Relaxed structures from a DFT study of the 180° domain wall on (11-20) in wurtzite GaN

They can include metastable forms and reference structures, such as a clean host or a free molecule. Learned potentials proposed many of the starting structures, and made any amorphous part.

The unit cell (GaN), relaxed in r2SCAN+rVV10:
{"group": "P6_3mc", "cell": {"a": 3.24, "c": 5.124}, "sites": [["Ga", "2b", "1/3", "2/3", 0.0592], ["N", "2b", "1/3", "2/3", 0.4408]]}

The unit cell (GaN), relaxed in LDA:
{"group": "P6_3mc", "cell": {"a": 3.216, "c": 5.09}, "sites": [["Ga", "2b", "1/3", "2/3", 0.0594], ["N", "2b", "1/3", "2/3", 0.4406]]}

The unit cell (GaN), relaxed in HSE06:
{"group": "P6_3mc", "cell": {"a": 3.249, "c": 5.128}, "sites": [["Ga", "2b", "1/3", "2/3", 0.059], ["N", "2b", "1/3", "2/3", 0.441]]}

The unit cell (GaN), relaxed in r2SCAN:
{"group": "P6_3mc", "cell": {"a": 3.247, "c": 5.135}, "sites": [["Ga", "2b", "1/3", "2/3", 0.0593], ["N", "2b", "1/3", "2/3", 0.4407]]}

The unit cell (GaN), relaxed in PBEsol:
{"group": "P6_3mc", "cell": {"a": 3.246, "c": 5.135}, "sites": [["Ga", "2b", "1/3", "2/3", 0.0593], ["N", "2b", "1/3", "2/3", 0.4407]]}
